Relaxed structures from a DFT study of these cases:
- (cyclopentadienyl)trimethoxohafnium adsorbed on a full inhibitor layer of (dimethylamino)trimethylsilane (bound by SiMe3(NMe2) + H* → SiC3H9* + C2H7N; 2.8 per nm²) on amorphous SiO2 with 4.1 OH per nm²
- the reaction O-H* + HfCp(OMe)3 → O-Hf(C5H5)(OMe)2* + MeOH (HfCp(OMe)3 = (cyclopentadienyl)trimethoxohafnium) at a full inhibitor layer of (dimethylamino)trimethylsilane (bound by SiMe3(NMe2) + H* → SiC3H9* + C2H7N; 2.8 per nm²) on amorphous SiO2 with 4.1 OH per nm²
- the reaction O-[C3H9Si]* + HfCp(OMe)3 → O-Hf(C5H5)(OMe)2* + [C3H9Si]OMe (HfCp(OMe)3 = (cyclopentadienyl)trimethoxohafnium) at a full inhibitor layer of (dimethylamino)trimethylsilane (bound by SiMe3(NMe2) + H* → SiC3H9* + C2H7N; 2.8 per nm²) on amorphous SiO2 with 4.1 OH per nm²
- (cyclopentadienyl)trimethoxohafnium adsorbed on a full inhibitor layer of (dimethylamino)trimethylsilane (bound by SiMe3(NMe2) + H* → SiC3H9* + C2H7N; 2.8 per nm²), less one molecule per cell, on amorphous SiO2 with 4.1 OH per nm²
- the reaction O-H* + HfCp(OMe)3 → O-Hf(C5H5)(OMe)2* + MeOH (HfCp(OMe)3 = (cyclopentadienyl)trimethoxohafnium) at a full inhibitor layer of (dimethylamino)trimethylsilane (bound by SiMe3(NMe2) + H* → SiC3H9* + C2H7N; 2.8 per nm²), less one molecule per cell, on amorphous SiO2 with 4.1 OH per nm²
- the reaction O-[C3H9Si]* + HfCp(OMe)3 → O-Hf(C5H5)(OMe)2* + [C3H9Si]OMe (HfCp(OMe)3 = (cyclopentadienyl)trimethoxohafnium) at a full inhibitor layer of (dimethylamino)trimethylsilane (bound by SiMe3(NMe2) + H* → SiC3H9* + C2H7N; 2.8 per nm²), less one molecule per cell, on amorphous SiO2 with 4.1 OH per nm²

They can include metastable forms and reference structures, such as a clean host or a free molecule. Learned potentials proposed many of the starting structures, and made any amorphous part.

A slab (C17H50HfO63Si32), relaxed in r2SCAN+rVV10 with the first 34 atoms held:
163
Lattice="12.0481 0 0 -0.1842 12.0409 0 0 0 30" pbc="T T F"
H 6.495 8.504 6
H 1.397 2.37 6.221
H 5.891 4.253 6.189
H 11.44 11.547 6.236
O 0.269 11.591 6.618
O 0.771 2.226 6.933
O 8.161 3.645 7.092
H 10.633 4.226 7.212
Si 6.606 3.958 7.436
Si 6.571 8.685 7.449
Si 0.771 0.764 7.654
O 7.192 10.182 7.744
H 2.94 4.14 7.884
Si 9.444 3.98 8.027
O 5.941 2.668 8.148
O 7.549 7.546 8.092
O 5.076 8.57 8.086
O 2.237 0.405 8.21
O 6.488 5.182 8.481
O 9.145 0.083 8.704
O 11.695 0.874 8.784
O 9.067 5.368 8.81
O 3.884 10.753 8.875
O 9.703 2.679 8.951
Si 7.654 6.183 8.968
Si 7.948 10.878 9.001
Si 3.326 0.06 9.346
Si 10.2 1.178 9.301
Si 4.285 9.267 9.312
O 8.806 9.659 9.647
O 2.968 8.441 9.835
O 6.863 11.426 10.101
O 5.329 9.28 10.562
O 2.308 11.819 10.685
Si 3.016 4.305 9.326
O 3.058 5.901 9.448
O 4.473 1.159 9.661
Si 5.356 2.514 9.657
O 4.372 3.736 9.992
O 1.794 3.628 10.146
O 7.279 6.462 10.51
Si 2.865 7.019 10.566
O 6.536 2.637 10.767
O 10.335 1.1 10.907
O 1.414 6.772 11.243
Si 9.216 9.476 11.21
O 11.73 3.282 11.54
O 10.696 10.014 11.494
O 4.136 7.04 11.59
O 9.032 3.184 11.75
Si 1.297 3.332 11.663
O 9.006 7.959 11.703
Si 7.114 11.467 11.723
Si 10.447 2.379 11.91
Si 7.665 7.08 11.937
Si 4.968 8.41 11.923
Si 7.595 2.455 11.973
Si 1.999 0.3 12.128
O 7.895 0.873 12.071
O 8.209 10.365 12.092
O 1.961 1.935 12.194
O 0.32 11.824 12.375
O 6.408 7.965 12.534
O 1.698 4.587 12.642
Si 1.168 6.136 12.719
Si 11.388 10.631 12.822
O 5.929 11.196 12.801
O 3.982 9.262 12.877
O 7.972 5.933 13.022
O 11.698 6.152 13.283
O 2.759 11.644 13.253
O 10.698 1.887 13.417
O 0.173 9.379 13.411
O 7.069 2.852 13.456
O 1.923 7.222 13.678
O 10.314 11.319 13.842
Si 3.344 10.295 13.953
Si 1.124 8.475 14.375
Si 5.935 11.294 14.45
Si 10.229 0.764 14.482
Si 8.33 6.124 14.599
H 4.315 3.289 14.727
O 9.68 7.02 14.702
O 6.102 0.821 14.832
O 8.678 1.119 14.818
Si 7.274 1.921 14.786
H 5.165 4.839 14.753
Si 11.215 6.533 14.811
H 6.608 7.511 14.833
O 2.24 9.533 14.868
H 1.961 1.672 14.971
O 4.513 10.728 14.964
H 3.914 6.968 15.133
H 0.967 3.128 15.166
O 7.115 10.49 15.177
O 8.725 4.751 15.347
O 7.083 6.843 15.34
C 4.618 4.121 15.369
O 0.085 7.753 15.391
C 1.469 2.319 15.702
H 8.061 4.122 15.702
H 3.709 4.612 15.725
O 11.044 0.891 15.844
H 10.55 4.745 15.835
O 11.374 5.259 15.797
H 9.593 8.952 15.973
O 7.073 2.871 16.083
C 4.055 7.361 16.144
H 4.415 8.392 16.071
H 2.251 2.772 16.312
H 10.155 10.571 16.406
H 4.83 6.766 16.636
C 9.462 9.774 16.676
Si 7.698 10.329 16.749
H 1.277 11.233 16.721
Si 0.275 1.381 16.769
Si 5.66 3.506 16.779
O 2.831 7.304 16.849
H 4.471 1.343 17.068
H 8.449 0.666 17.325
H 6.789 8.079 17.288
H 6.895 5.548 17.446
C 0.862 11.891 17.49
H 6.741 0.316 17.623
C 4.754 2.176 17.716
H 11.216 3.377 17.747
H -0.06 8.877 17.677
C 6.691 9.086 17.689
H 5.631 9.339 17.723
H 9.74 9.408 17.669
C 7.566 11.945 17.672
H 0.021 6.208 17.796
C 6.27 4.807 17.947
C 11.658 2.457 18.135
H 3.837 2.602 18.134
H 0.12 11.32 18.055
H 1.86 0.108 18.173
H 5.438 5.345 18.408
H 4.029 11.259 18.382
H 5.344 1.788 18.549
C 0.206 8.298 18.547
C 0.244 6.882 18.609
H 10.898 1.931 18.718
H 6.859 4.347 18.746
H 7.053 9.069 18.722
H 7.783 11.747 18.726
H 0.414 2.745 18.818
Hf 2.601 7.701 18.759
O 3.528 9.365 18.98
C 3.911 10.663 19.294
O 3.739 6.419 19.659
C 0.604 8.804 19.809
H 4.868 10.664 19.829
C 0.675 6.519 19.905
H 3.162 11.154 19.929
H 0.702 9.846 20.072
H 4.189 4.514 20.285
H 0.83 5.511 20.259
C 0.899 7.704 20.647
C 3.97 5.509 20.689
H 3.097 5.424 21.349
H 4.827 5.823 21.294
H 1.26 7.759 21.664

A slab (C17H50HfO63Si32), relaxed in r2SCAN+rVV10 with the first 34 atoms held:
163
Lattice="12.0481 0 0 -0.1842 12.0409 0 0 0 30" pbc="T T F"
H 6.495 8.504 6
H 1.397 2.37 6.221
H 5.891 4.253 6.189
H 11.44 11.547 6.236
O 0.269 11.591 6.618
O 0.771 2.226 6.933
O 8.161 3.645 7.092
H 10.633 4.226 7.212
Si 6.606 3.958 7.436
Si 6.571 8.685 7.449
Si 0.771 0.764 7.654
O 7.192 10.182 7.744
H 2.94 4.14 7.884
Si 9.444 3.98 8.027
O 5.941 2.668 8.148
O 7.549 7.546 8.092
O 5.076 8.57 8.086
O 2.237 0.405 8.21
O 6.488 5.182 8.481
O 9.145 0.083 8.704
O 11.695 0.874 8.784
O 9.067 5.368 8.81
O 3.884 10.753 8.875
O 9.703 2.679 8.951
Si 7.654 6.183 8.968
Si 7.948 10.878 9.001
Si 3.326 0.06 9.346
Si 10.2 1.178 9.301
Si 4.285 9.267 9.312
O 8.806 9.659 9.647
O 2.968 8.441 9.835
O 6.863 11.426 10.101
O 5.329 9.28 10.562
O 2.308 11.819 10.685
Si 3.011 4.299 9.328
O 3.043 5.896 9.444
O 4.472 1.16 9.66
Si 5.355 2.514 9.656
O 4.372 3.738 9.991
O 1.795 3.618 10.155
O 7.284 6.457 10.511
Si 2.866 7.016 10.562
O 6.539 2.632 10.761
O 10.33 1.097 10.909
O 1.418 6.776 11.248
Si 9.211 9.479 11.212
O 10.688 10.016 11.509
O 11.728 3.268 11.552
O 4.145 7.029 11.575
Si 1.296 3.322 11.672
O 9.009 7.959 11.702
Si 7.109 11.471 11.72
O 9.031 3.18 11.757
Si 10.443 2.369 11.922
Si 7.674 7.075 11.937
Si 4.975 8.398 11.914
Si 7.59 2.456 11.973
Si 1.995 0.291 12.133
O 7.894 0.873 12.079
O 8.195 10.361 12.092
O 1.961 1.928 12.21
O 0.313 11.821 12.378
O 6.412 7.953 12.532
O 1.69 4.584 12.646
Si 1.167 6.134 12.72
Si 11.371 10.642 12.838
O 5.907 11.21 12.777
O 3.989 9.245 12.867
O 7.993 5.931 13.022
O 11.692 6.17 13.275
O 2.749 11.617 13.251
O 10.682 1.882 13.434
O 7.045 2.862 13.446
O 0.153 9.39 13.443
O 1.924 7.211 13.689
O 10.289 11.329 13.847
Si 3.35 10.274 13.944
Si 1.115 8.475 14.374
Si 5.925 11.303 14.423
Si 10.199 0.766 14.503
Si 8.335 6.116 14.603
O 9.689 7.004 14.731
O 6.079 0.826 14.818
O 8.653 1.158 14.838
Si 7.238 1.942 14.785
H 4.197 3.318 14.762
H 5.006 4.89 14.824
Si 11.226 6.523 14.817
H 6.595 7.479 14.785
O 2.271 9.484 14.863
O 4.519 10.709 14.953
O 7.12 10.499 15.123
O 7.078 6.842 15.324
C 4.504 4.13 15.428
O 8.712 4.74 15.353
O 0.117 7.723 15.412
H 8.024 4.133 15.704
H 3.597 4.577 15.845
H 10.618 4.689 15.816
O 11.42 5.232 15.773
O 11.029 0.846 15.86
O 7.009 2.901 16.07
H 9.5 8.858 16.056
H 0.923 3.142 16.259
H 10.027 10.504 16.389
H 1.796 1.66 16.671
H 3.334 7.576 16.711
C 9.352 9.711 16.717
Si 7.593 10.274 16.722
Si 5.594 3.504 16.796
H 1.458 5.638 16.834
H 1.976 11.345 16.847
C 1.036 2.363 17.018
H 4.473 1.306 17.109
H 9.835 3.437 17.132
H 6.473 8.067 17.146
H 8.266 0.614 17.285
Si 11.457 1.512 17.314
H 6.67 5.647 17.428
H 5.394 9.44 17.441
H 3.244 10.228 17.358
C 6.422 9.079 17.542
H 6.583 0.208 17.625
C 3.001 7.062 17.602
C 2.259 10.628 17.626
C 4.743 2.152 17.745
C 2.021 6.044 17.66
H 9.437 7.021 17.677
H 9.672 9.416 17.72
O 1.3 9.613 17.714
C 7.422 11.874 17.66
C 10.174 2.739 17.897
H 1.413 2.841 17.926
C 6.182 4.826 17.955
H 3.821 2.558 18.168
H -0.158 11.311 18.208
H 9.287 2.234 18.286
H 10.325 5.64 18.343
H 5.334 5.246 18.503
C 10.086 6.697 18.5
O 11.243 7.471 18.544
C 11.543 0.15 18.571
H 5.355 1.788 18.573
H 6.653 9.034 18.611
H 2.349 11.174 18.575
H 10.596 3.33 18.716
H 6.885 4.413 18.684
H 7.671 11.699 18.711
Hf 1.012 8.03 18.816
H 10.35 11.874 18.847
C 3.441 7.325 18.921
C 1.864 5.67 19.02
H 4.179 8.061 19.207
H 1.169 4.932 19.396
H 9.52 6.792 19.434
H 12.039 0.495 19.482
C 2.742 6.458 19.795
O 1.001 8.791 20.585
H 2.843 6.426 20.87
C 1.433 9 21.889
H 2.382 8.483 22.085
H 1.587 10.068 22.074
H 0.69 8.633 22.606

A slab (C9H36O60Si32), relaxed in r2SCAN+rVV10 with the first 34 atoms held:
137
Lattice="12.0481 0 0 -0.1842 12.0409 0 0 0 27.5" pbc="T T F"
H 6.495 8.504 6
H 1.397 2.37 6.221
H 5.891 4.253 6.189
H 11.44 11.547 6.235
O 0.269 11.591 6.618
O 0.771 2.226 6.933
O 8.161 3.645 7.092
H 10.633 4.226 7.212
Si 6.606 3.958 7.436
Si 6.571 8.685 7.449
Si 0.771 0.764 7.654
O 7.192 10.182 7.743
H 2.94 4.14 7.884
Si 9.444 3.98 8.027
O 5.941 2.668 8.148
O 7.549 7.546 8.092
O 5.076 8.57 8.086
O 2.237 0.405 8.21
O 6.488 5.182 8.481
O 9.145 0.083 8.704
O 11.695 0.874 8.784
O 9.067 5.368 8.81
O 3.884 10.753 8.875
O 9.703 2.679 8.951
Si 7.654 6.183 8.968
Si 7.948 10.878 9
Si 3.326 0.06 9.347
Si 10.2 1.178 9.301
Si 4.285 9.267 9.312
O 8.806 9.659 9.647
O 2.968 8.441 9.835
O 6.863 11.426 10.101
O 5.329 9.28 10.562
O 2.308 11.819 10.685
Si 3.013 4.303 9.33
O 3.031 5.898 9.463
O 4.471 1.162 9.661
Si 5.357 2.515 9.658
O 4.376 3.742 9.99
O 1.798 3.613 10.153
O 7.289 6.451 10.516
Si 2.856 7.023 10.578
O 6.542 2.634 10.764
O 10.34 1.096 10.906
Si 9.219 9.474 11.206
O 1.415 6.784 11.281
O 10.706 10 11.477
O 11.742 3.275 11.564
O 4.138 7.042 11.589
O 9.048 3.183 11.739
Si 1.31 3.328 11.675
O 9.01 7.958 11.701
Si 7.121 11.471 11.718
Si 10.456 2.369 11.916
Si 7.671 7.079 11.943
Si 4.972 8.41 11.922
Si 7.608 2.46 11.966
Si 1.997 0.298 12.131
O 7.903 0.876 12.076
O 8.214 10.367 12.086
O 1.974 1.933 12.21
O 0.311 11.836 12.365
O 6.412 7.966 12.53
O 1.72 4.586 12.647
Si 1.189 6.133 12.758
Si 11.39 10.629 12.802
O 5.926 11.203 12.781
O 3.992 9.262 12.882
O 7.984 5.954 13.049
O 2.747 11.632 13.255
O 10.69 1.863 13.42
O 7.099 2.873 13.448
O 11.736 6.13 13.368
O 0.21 9.394 13.383
O 1.953 7.224 13.708
O 10.285 11.288 13.806
Si 3.357 10.298 13.958
Si 1.143 8.498 14.362
Si 5.941 11.317 14.426
Si 10.227 0.725 14.474
H 4.274 3.498 14.596
Si 8.351 6.175 14.623
H 5.238 4.976 14.706
O 9.709 7.058 14.713
O 6.114 0.845 14.798
Si 7.288 1.944 14.781
H 6.632 7.566 14.815
O 8.696 1.145 14.854
Si 11.241 6.575 14.88
O 2.273 9.524 14.888
H 0.632 3.247 15.027
O 4.526 10.749 14.957
O 7.127 10.52 15.151
H 1.887 2.021 15.278
C 4.635 4.271 15.281
O 8.725 4.811 15.4
O 7.112 6.926 15.352
O 0.125 7.807 15.414
H 8.045 4.178 15.713
H 3.759 4.81 15.652
O 11.11 0.751 15.802
C 1.165 2.669 15.784
O 11.39 5.373 15.944
H 10.583 4.843 16.022
O 7.042 2.91 16.061
H 1.722 3.384 16.394
H 9.28 8.619 16.357
H 9.964 10.243 16.418
Si 5.598 3.542 16.696
H 4.407 1.367 16.844
Si -0.007 1.666 16.822
Si 7.521 10.308 16.776
C 9.22 9.58 16.865
H 6.186 8.234 17.125
H 10.076 3.129 17.211
H 1.406 11.885 17.307
H 8.507 0.563 17.353
C 4.626 2.191 17.526
H 6.693 5.629 17.456
H 5.231 9.686 17.465
H 6.755 0.439 17.553
C 6.22 9.232 17.561
C 7.514 11.945 17.672
C 10.875 2.715 17.834
C 0.918 0.468 17.901
H 3.672 2.601 17.867
C 6.143 4.815 17.929
H 9.498 9.43 17.912
H 11.385 3.549 18.319
H 5.142 1.791 18.401
H 5.277 5.253 18.431
H 0.045 11.848 18.432
H 1.523 0.988 18.648
H 10.392 2.112 18.607
H 6.432 9.121 18.628
H 6.78 4.365 18.695
H 7.644 11.751 18.741

A slab (C9H36O60Si32), relaxed in r2SCAN+rVV10 with the first 34 atoms held:
137
Lattice="12.0481 0 0 -0.1842 12.0409 0 0 0 27.5" pbc="T T F"
H 6.495 8.504 6
H 1.397 2.37 6.221
H 5.891 4.253 6.189
H 11.44 11.547 6.235
O 0.269 11.591 6.618
O 0.771 2.226 6.933
O 8.161 3.645 7.092
H 10.633 4.226 7.212
Si 6.606 3.958 7.436
Si 6.571 8.685 7.449
Si 0.771 0.764 7.654
O 7.192 10.182 7.743
H 2.94 4.14 7.884
Si 9.444 3.98 8.027
O 5.941 2.668 8.148
O 7.549 7.546 8.092
O 5.076 8.57 8.086
O 2.237 0.405 8.21
O 6.488 5.182 8.481
O 9.145 0.083 8.704
O 11.695 0.874 8.784
O 9.067 5.368 8.81
O 3.884 10.753 8.875
O 9.703 2.679 8.951
Si 7.654 6.183 8.968
Si 7.948 10.878 9
Si 3.326 0.06 9.347
Si 10.2 1.178 9.301
Si 4.285 9.267 9.312
O 8.806 9.659 9.647
O 2.968 8.441 9.835
O 6.863 11.426 10.101
O 5.329 9.28 10.562
O 2.308 11.819 10.685
Si 3.013 4.303 9.327
O 3.041 5.898 9.453
O 4.472 1.16 9.661
Si 5.355 2.515 9.656
O 4.372 3.739 9.991
O 1.795 3.617 10.147
O 7.29 6.452 10.516
Si 2.86 7.02 10.569
O 6.542 2.639 10.758
O 10.337 1.1 10.907
Si 9.213 9.48 11.212
O 1.413 6.776 11.26
O 10.693 10.014 11.502
O 11.738 3.276 11.555
O 4.138 7.038 11.584
O 9.041 3.187 11.744
Si 1.305 3.327 11.667
O 9.007 7.962 11.703
Si 7.114 11.476 11.719
Si 10.451 2.374 11.915
Si 7.671 7.079 11.943
Si 4.971 8.406 11.919
Si 7.601 2.464 11.964
Si 1.994 0.295 12.129
O 7.899 0.88 12.071
O 8.204 10.369 12.091
O 1.971 1.93 12.198
O 0.31 11.833 12.373
O 6.41 7.963 12.53
O 1.717 4.583 12.641
Si 1.184 6.13 12.737
Si 11.379 10.641 12.828
O 5.917 11.215 12.782
O 3.991 9.258 12.877
O 7.986 5.953 13.047
O 11.727 6.135 13.334
O 2.741 11.624 13.256
O 10.689 1.879 13.424
O 7.07 2.877 13.439
O 0.182 9.396 13.418
O 1.946 7.224 13.684
O 10.299 11.319 13.848
Si 3.353 10.288 13.955
Si 1.134 8.482 14.363
Si 5.928 11.325 14.427
Si 10.21 0.764 14.494
H 4.258 3.532 14.644
Si 8.351 6.164 14.622
O 9.714 7.04 14.718
O 6.086 0.852 14.804
O 8.664 1.153 14.829
Si 7.259 1.953 14.776
H 5.215 5.014 14.763
H 6.639 7.564 14.823
H 1.887 1.819 14.918
Si 11.244 6.541 14.861
O 2.27 9.505 14.882
O 4.519 10.741 14.956
O 7.121 10.532 15.148
H 0.788 3.191 15.153
C 4.618 4.299 15.334
O 8.722 4.795 15.39
O 7.116 6.918 15.355
O 0.135 7.761 15.415
C 1.365 2.419 15.667
H 8.043 4.165 15.713
H 3.743 4.831 15.717
O 11.026 0.865 15.857
H 10.566 4.782 15.929
O 11.387 5.296 15.877
O 7.024 2.92 16.057
H 2.125 2.929 16.263
H 9.288 8.621 16.35
H 9.968 10.247 16.367
H 1.342 11.295 16.526
Si 5.605 3.563 16.728
Si 0.273 1.379 16.752
C 9.233 9.591 16.84
Si 7.532 10.319 16.767
H 4.383 1.406 16.909
H 6.222 8.232 17.142
H 8.525 0.572 17.343
C 0.98 11.904 17.358
H 6.773 0.449 17.544
H 6.737 5.64 17.468
H 5.246 9.676 17.452
C 4.658 2.214 17.59
C 6.241 9.238 17.562
C 7.532 11.955 17.663
H 11.153 3.277 17.84
C 6.183 4.834 17.95
H 9.529 9.462 17.885
H 2.031 0.135 17.966
H 3.736 2.631 18.006
H 0.326 11.277 17.968
C 11.643 2.362 18.179
H 5.225 1.791 18.422
H 5.326 5.284 18.458
H 6.447 9.146 18.632
H 10.916 1.775 18.745
H 6.82 4.379 18.711
H 7.662 11.761 18.732
H 0.393 2.656 18.865

A slab (C17H50HfO63Si32), relaxed in r2SCAN+rVV10 with the first 34 atoms held:
163
Lattice="12.0481 0 0 -0.1842 12.0409 0 0 0 30" pbc="T T F"
H 6.495 8.504 6
H 1.397 2.37 6.221
H 5.891 4.253 6.189
H 11.44 11.547 6.235
O 0.269 11.591 6.618
O 0.771 2.226 6.933
O 8.161 3.645 7.092
H 10.633 4.226 7.212
Si 6.606 3.958 7.436
Si 6.571 8.685 7.449
Si 0.771 0.764 7.654
O 7.192 10.182 7.744
H 2.94 4.14 7.884
Si 9.444 3.98 8.027
O 5.941 2.668 8.148
O 7.549 7.546 8.092
O 5.076 8.57 8.086
O 2.237 0.405 8.21
O 6.488 5.182 8.481
O 9.145 0.083 8.704
O 11.695 0.874 8.784
O 9.067 5.368 8.81
O 3.884 10.753 8.875
O 9.703 2.679 8.951
Si 7.654 6.183 8.968
Si 7.948 10.878 9.001
Si 3.326 0.06 9.346
Si 10.2 1.178 9.301
Si 4.285 9.267 9.312
O 8.806 9.659 9.647
O 2.968 8.441 9.835
O 6.863 11.426 10.101
O 5.329 9.28 10.562
O 2.308 11.819 10.685
Si 3.002 4.306 9.328
O 3.006 5.901 9.464
O 4.468 1.165 9.662
Si 5.348 2.523 9.651
O 4.368 3.749 9.986
O 1.792 3.607 10.15
O 7.321 6.443 10.528
Si 2.838 7.024 10.583
O 6.545 2.655 10.737
O 10.329 1.103 10.909
Si 9.211 9.497 11.217
O 1.395 6.778 11.29
O 10.682 10.057 11.505
O 11.749 3.26 11.566
O 4.132 7.033 11.583
O 9.045 3.2 11.734
Si 1.316 3.325 11.676
O 9.021 7.98 11.717
Si 7.112 11.493 11.713
Si 10.449 2.377 11.919
Si 7.599 2.487 11.944
Si 4.983 8.392 11.91
Si 7.699 7.073 11.957
Si 2.002 0.31 12.127
O 7.886 0.901 12.066
O 8.197 10.385 12.096
O 2.011 1.944 12.214
O 0.294 11.909 12.356
O 6.419 7.945 12.525
O 1.718 4.582 12.648
Si 1.166 6.118 12.77
Si 11.389 10.697 12.814
O 5.898 11.234 12.754
O 4.019 9.258 12.866
O 8.031 5.97 13.083
O 2.733 11.61 13.245
O 0.27 9.479 13.341
O 10.66 1.897 13.437
O 7.046 2.928 13.403
O 11.731 6.093 13.427
O 1.931 7.221 13.7
Si 3.372 10.283 13.936
O 10.316 11.352 13.866
Si 1.147 8.526 14.319
Si 5.909 11.364 14.393
Si 10.148 0.794 14.501
H 4.152 3.27 14.479
O 6.022 0.895 14.74
Si 7.194 1.997 14.735
H 4.877 4.872 14.665
Si 8.362 6.178 14.67
O 8.591 1.187 14.789
O 9.735 7.014 14.814
H 6.65 7.59 14.782
O 2.333 9.465 14.863
O 4.524 10.755 14.946
Si 11.288 6.569 14.954
O 7.119 10.604 15.116
C 4.368 4.063 15.199
H 1.679 2.239 15.303
O 7.115 6.968 15.352
O 0.085 7.923 15.367
H 1.17 11.507 15.368
O 8.634 4.811 15.491
H 3.411 4.447 15.565
H 7.889 4.211 15.716
O 10.846 0.926 15.925
H 0.418 3.304 15.918
O 6.896 2.95 16.018
O 11.547 5.487 16.076
C 1.111 2.508 16.2
H 3.271 6.83 16.309
H 9.312 8.719 16.327
H 9.93 10.367 16.28
C 0.985 11.538 16.441
Si 5.386 3.454 16.627
Si 7.52 10.391 16.732
H 0.46 10.62 16.716
Si 0.188 1.018 16.822
H 4.38 1.189 16.848
H 9.893 4.344 16.837
C 9.231 9.701 16.79
H 1.81 2.919 16.927
H 1.962 11.527 16.933
H 6.213 8.301 17.095
H 2.23 7.957 17.191
H 8.569 0.596 17.313
C 2.768 7.004 17.267
H 6.307 5.636 17.391
H 5.245 9.741 17.447
H 6.807 0.556 17.49
C 4.578 2.032 17.512
C 6.241 9.298 17.534
O 1.911 5.944 17.573
C 7.539 12.025 17.63
O 10.283 4.082 17.696
H 11.636 8.558 17.693
C 5.744 4.813 17.838
H 9.545 9.625 17.833
H 3.624 2.371 17.922
H 3.542 7.118 18.037
H 8.779 2.717 18.108
Hf 0.078 5.483 18.05
H 4.79 5.216 18.188
H 9.417 7.125 18.175
H 5.184 1.684 18.352
C 11.492 7.869 18.51
C 11.725 0.968 18.606
C 9.265 3.583 18.56
H 6.466 9.191 18.599
H 10.959 0.197 18.73
H 6.283 4.443 18.712
H 7.646 11.832 18.703
H 8.521 4.356 18.763
C 10.327 7.105 18.758
H 11.349 1.921 18.966
O 0.642 3.902 19.054
H 0.527 0.689 19.234
H 9.743 3.284 19.49
H 2.642 4.135 19.515
C 0.404 7.525 19.49
H 1.408 7.917 19.554
H 1.963 2.512 19.778
C 1.748 3.586 19.841
C 10.573 6.293 19.889
H 9.885 5.589 20.33
C 11.886 6.554 20.342
H 1.568 3.825 20.898
H 0.328 6.073 21.174

A slab (C16H46HfO62Si32), relaxed in r2SCAN+rVV10 with the first 34 atoms held:
157
Lattice="12.0481 0 0 -0.1842 12.0409 0 0 0 30" pbc="T T F"
H 6.495 8.504 6
H 1.397 2.37 6.221
H 5.891 4.253 6.189
H 11.44 11.547 6.235
O 0.269 11.591 6.618
O 0.771 2.226 6.933
O 8.161 3.645 7.092
H 10.633 4.226 7.212
Si 6.606 3.958 7.436
Si 6.571 8.685 7.449
Si 0.771 0.764 7.654
O 7.192 10.182 7.744
H 2.94 4.14 7.884
Si 9.444 3.98 8.027
O 5.941 2.668 8.148
O 7.549 7.546 8.092
O 5.076 8.57 8.086
O 2.237 0.405 8.21
O 6.488 5.182 8.481
O 9.145 0.083 8.704
O 11.695 0.874 8.784
O 9.067 5.368 8.81
O 3.884 10.753 8.875
O 9.703 2.679 8.951
Si 7.654 6.183 8.968
Si 7.948 10.878 9.001
Si 3.326 0.06 9.346
Si 10.2 1.178 9.301
Si 4.285 9.267 9.312
O 8.806 9.659 9.647
O 2.968 8.441 9.835
O 6.863 11.426 10.101
O 5.329 9.28 10.562
O 2.308 11.819 10.685
Si 3.007 4.308 9.328
O 3.019 5.903 9.469
O 4.47 1.163 9.662
Si 5.353 2.519 9.655
O 4.369 3.744 9.987
O 1.788 3.622 10.148
O 7.323 6.456 10.527
Si 2.847 7.027 10.586
O 6.541 2.646 10.756
O 10.342 1.109 10.907
Si 9.228 9.49 11.203
O 1.407 6.784 11.297
O 10.71 10.051 11.43
O 11.75 3.283 11.579
O 4.135 7.041 11.592
O 9.043 3.189 11.742
Si 1.32 3.34 11.676
O 9.035 7.979 11.719
Si 7.122 11.473 11.716
Si 10.456 2.382 11.919
Si 4.982 8.403 11.921
Si 7.601 2.468 11.961
Si 7.704 7.082 11.96
Si 2.018 0.322 12.127
O 7.893 0.883 12.065
O 8.222 10.377 12.087
O 2.008 1.953 12.201
O 0.323 11.888 12.365
O 6.42 7.948 12.532
O 1.747 4.592 12.649
Si 1.197 6.129 12.779
Si 11.401 10.668 12.756
O 5.929 11.186 12.777
O 3.995 9.257 12.878
O 8.054 5.97 13.066
O 2.782 11.658 13.243
O 0.246 9.425 13.281
O 10.685 1.871 13.422
O 7.064 2.874 13.436
O 11.764 6.071 13.442
O 1.94 7.252 13.71
O 10.29 11.296 13.773
Si 3.369 10.311 13.941
Si 1.133 8.55 14.313
Si 5.946 11.307 14.419
Si 10.198 0.725 14.451
H 4.247 3.419 14.599
Si 8.417 6.033 14.658
O 6.084 0.835 14.772
O 8.659 1.124 14.805
Si 7.258 1.936 14.761
H 5.178 4.914 14.754
O 9.767 6.906 14.873
H 6.639 7.347 14.888
O 2.25 9.576 14.861
Si 11.332 6.539 14.967
O 4.542 10.716 14.958
H 1.799 1.768 15.107
H 0.69 3.153 15.063
O 7.149 10.537 15.147
C 4.579 4.186 15.305
O 8.781 4.615 15.307
O 7.164 6.742 15.423
O 0.067 7.944 15.361
H 4.024 7.389 15.457
C 1.222 2.463 15.724
H 8.094 4.065 15.729
H 3.687 4.696 15.679
O 11.03 0.733 15.808
O 7.002 2.856 16.071
O 11.796 5.523 16.115
H 9.455 8.757 16.224
H 1.924 3.051 16.316
H 10.091 10.404 16.288
C 3.772 7.386 16.524
Si 5.543 3.438 16.705
O 2.55 6.738 16.718
C 9.38 9.713 16.743
Si 7.654 10.372 16.737
H 4.421 1.222 16.79
Si 0.023 1.544 16.803
H 3.715 8.422 16.864
H 4.571 6.874 17.066
H 1.166 11.536 17.09
H 10.531 3.408 17.247
H 6.463 8.232 17.16
H 8.54 0.663 17.299
C 4.587 2.046 17.487
H 6.811 0.439 17.582
H 6.584 5.516 17.573
Hf 0.998 6.065 17.601
C 6.489 9.22 17.618
H 5.477 9.63 17.63
C 7.603 11.998 17.648
H -0.013 9.033 17.706
C 0.879 0.203 17.779
H 3.608 2.432 17.782
H 9.682 9.567 17.784
C 11.006 2.641 17.867
C 6.051 4.666 18.004
H 10.169 7.172 18.203
H 10.221 2.049 18.344
H 1.663 0.585 18.436
H 5.075 1.656 18.383
O 1.701 4.433 18.368
C 0.068 8.234 18.426
H -0.019 11.689 18.394
H 5.169 5.049 18.525
H 11.574 3.145 18.65
H 6.698 4.19 18.745
C 11.131 7.252 18.688
H 6.81 9.097 18.656
H 7.796 11.796 18.706
C 1.188 7.961 19.247
H 1.861 2.631 19.331
H 2.11 8.523 19.265
C 1.959 3.703 19.528
C 11.647 6.367 19.664
H 2.977 3.889 19.887
C 0.898 6.811 20.013
H 11.143 5.497 20.06
H 1.257 3.959 20.332
H 1.563 6.338 20.719
